Relaxed structures from a DFT study of CCHCH(C)O adsorbed on Ir(111)

They can include metastable forms and reference structures, such as a clean host or a free molecule. Learned potentials proposed many of the starting structures, and made any amorphous part.

A slab (C4H2Ir96O), relaxed in rev-vdW-DF2 with the first 64 atoms held:
103
Lattice="10.9144 0 0 -5.4572 9.4522 0 0 0 27.5" pbc="T T F"
Ir 1.364 0.788 6
Ir 4.093 0.788 6
Ir 6.822 0.788 6
Ir 9.55 0.788 6
Ir 0 3.151 6
Ir 2.729 3.151 6
Ir 5.457 3.151 6
Ir 8.186 3.151 6
Ir -1.364 5.514 6
Ir 1.364 5.514 6
Ir 4.093 5.514 6
Ir 6.822 5.514 6
Ir -2.729 7.877 6
Ir 0 7.877 6
Ir 2.729 7.877 6
Ir 5.457 7.877 6
Ir 0 0 8.228
Ir 2.729 0 8.228
Ir 5.457 0 8.228
Ir 8.186 0 8.228
Ir -1.364 2.363 8.228
Ir 1.364 2.363 8.228
Ir 4.093 2.363 8.228
Ir 6.822 2.363 8.228
Ir -2.729 4.726 8.228
Ir 0 4.726 8.228
Ir 2.729 4.726 8.228
Ir 5.457 4.726 8.228
Ir -4.093 7.089 8.228
Ir -1.364 7.089 8.228
Ir 1.364 7.089 8.228
Ir 4.093 7.089 8.228
Ir 0 1.575 10.456
Ir 2.729 1.575 10.456
Ir 5.457 1.575 10.456
Ir 8.186 1.575 10.456
Ir -1.364 3.938 10.456
Ir 1.364 3.938 10.456
Ir 4.093 3.938 10.456
Ir 6.822 3.938 10.456
Ir -2.729 6.301 10.456
Ir 0 6.301 10.456
Ir 2.729 6.301 10.456
Ir 5.457 6.301 10.456
Ir -4.093 8.665 10.456
Ir -1.364 8.665 10.456
Ir 1.364 8.665 10.456
Ir 4.093 8.665 10.456
Ir 1.364 0.788 12.684
Ir 4.093 0.788 12.684
Ir 6.822 0.788 12.684
Ir 9.55 0.788 12.684
Ir 0 3.151 12.684
Ir 2.729 3.151 12.684
Ir 5.457 3.151 12.684
Ir 8.186 3.151 12.684
Ir -1.364 5.514 12.684
Ir 1.364 5.514 12.684
Ir 4.093 5.514 12.684
Ir 6.822 5.514 12.684
Ir -2.729 7.877 12.684
Ir 0 7.877 12.684
Ir 2.729 7.877 12.684
Ir 5.457 7.877 12.684
Ir -0.005 0.014 14.916
Ir 8.196 0.008 14.912
Ir 1.349 2.349 14.901
Ir 4.089 2.356 14.899
Ir 6.839 2.365 14.939
Ir 9.545 2.359 14.9
Ir -2.725 4.721 14.883
Ir 0.011 4.715 14.875
Ir 2.732 4.716 14.893
Ir 5.48 4.712 14.922
Ir -4.088 7.08 14.914
Ir -1.371 7.072 14.906
Ir 1.362 7.083 14.884
Ir 4.107 7.086 14.891
Ir -2.734 9.444 14.89
Ir -0.005 9.449 14.895
Ir 5.4 1.546 17.073
Ir 2.704 1.559 17.091
Ir 1.416 3.948 17.068
Ir 4.091 3.923 17.084
Ir -1.28 4.004 17.113
Ir 0.049 6.31 17.066
Ir 2.734 6.291 17.075
Ir 5.426 6.302 17.084
Ir 1.351 8.616 17.063
Ir 4.105 8.605 17.077
Ir -4.092 8.671 17.097
Ir -1.373 8.651 17.083
Ir 8.083 1.47 17.178
Ir 0.013 1.556 17.232
Ir 6.766 3.913 17.201
Ir -2.736 6.357 17.203
C -1.398 2.469 18.349
C -2.639 4.763 18.397
O 7.712 1.413 19.202
C 7.707 3.852 19.31
C 8.509 2.533 19.513
H 6.998 4.139 20.091
H 8.914 2.469 20.542

A slab (C4H2Ir96O), relaxed in rev-vdW-DF2 with the first 64 atoms held:
103
Lattice="10.9144 0 0 -5.4572 9.4522 0 0 0 27.5" pbc="T T F"
Ir 1.364 0.788 6
Ir 4.093 0.788 6
Ir 6.822 0.788 6
Ir 9.55 0.788 6
Ir 0 3.151 6
Ir 2.729 3.151 6
Ir 5.457 3.151 6
Ir 8.186 3.151 6
Ir -1.364 5.514 6
Ir 1.364 5.514 6
Ir 4.093 5.514 6
Ir 6.822 5.514 6
Ir -2.729 7.877 6
Ir 0 7.877 6
Ir 2.729 7.877 6
Ir 5.457 7.877 6
Ir 0 0 8.228
Ir 2.729 0 8.228
Ir 5.457 0 8.228
Ir 8.186 0 8.228
Ir -1.364 2.363 8.228
Ir 1.364 2.363 8.228
Ir 4.093 2.363 8.228
Ir 6.822 2.363 8.228
Ir -2.729 4.726 8.228
Ir 0 4.726 8.228
Ir 2.729 4.726 8.228
Ir 5.457 4.726 8.228
Ir -4.093 7.089 8.228
Ir -1.364 7.089 8.228
Ir 1.364 7.089 8.228
Ir 4.093 7.089 8.228
Ir 0 1.575 10.456
Ir 2.729 1.575 10.456
Ir 5.457 1.575 10.456
Ir 8.186 1.575 10.456
Ir -1.364 3.938 10.456
Ir 1.364 3.938 10.456
Ir 4.093 3.938 10.456
Ir 6.822 3.938 10.456
Ir -2.729 6.301 10.456
Ir 0 6.301 10.456
Ir 2.729 6.301 10.456
Ir 5.457 6.301 10.456
Ir -4.093 8.665 10.456
Ir -1.364 8.665 10.456
Ir 1.364 8.665 10.456
Ir 4.093 8.665 10.456
Ir 1.364 0.788 12.684
Ir 4.093 0.788 12.684
Ir 6.822 0.788 12.684
Ir 9.55 0.788 12.684
Ir 0 3.151 12.684
Ir 2.729 3.151 12.684
Ir 5.457 3.151 12.684
Ir 8.186 3.151 12.684
Ir -1.364 5.514 12.684
Ir 1.364 5.514 12.684
Ir 4.093 5.514 12.684
Ir 6.822 5.514 12.684
Ir -2.729 7.877 12.684
Ir 0 7.877 12.684
Ir 2.729 7.877 12.684
Ir 5.457 7.877 12.684
Ir -1.362 2.357 14.889
Ir 1.365 2.357 14.889
Ir 4.109 2.365 14.894
Ir 6.836 2.382 14.928
Ir -2.715 4.729 14.915
Ir -0.013 4.715 14.942
Ir 2.732 4.723 14.898
Ir 5.473 4.732 14.908
Ir -1.354 7.079 14.888
Ir 1.354 7.067 14.904
Ir 4.095 7.07 14.897
Ir 6.809 7.078 14.878
Ir -2.721 9.439 14.894
Ir 0.011 9.443 14.903
Ir 2.726 9.44 14.908
Ir 5.452 9.437 14.891
Ir 0.032 1.525 17.069
Ir 8.209 1.52 17.068
Ir 2.756 1.559 17.077
Ir 5.485 1.559 17.076
Ir 1.437 3.892 17.082
Ir 4.087 3.904 17.085
Ir 2.726 6.278 17.081
Ir 1.361 8.618 17.082
Ir 4.103 8.625 17.079
Ir -4.094 8.7 17.067
Ir -1.345 8.701 17.075
Ir -1.271 3.815 17.204
Ir 6.856 3.844 17.217
Ir 0.006 6.278 17.239
Ir 5.429 6.306 17.205
Ir -2.754 6.426 17.168
C -1.491 5.551 18.393
C 6.812 5.59 18.432
O -1.438 3.444 19.221
C 7.332 4.619 19.31
C -2.04 4.679 19.533
H 6.732 4.123 20.079
H -1.805 4.996 20.568
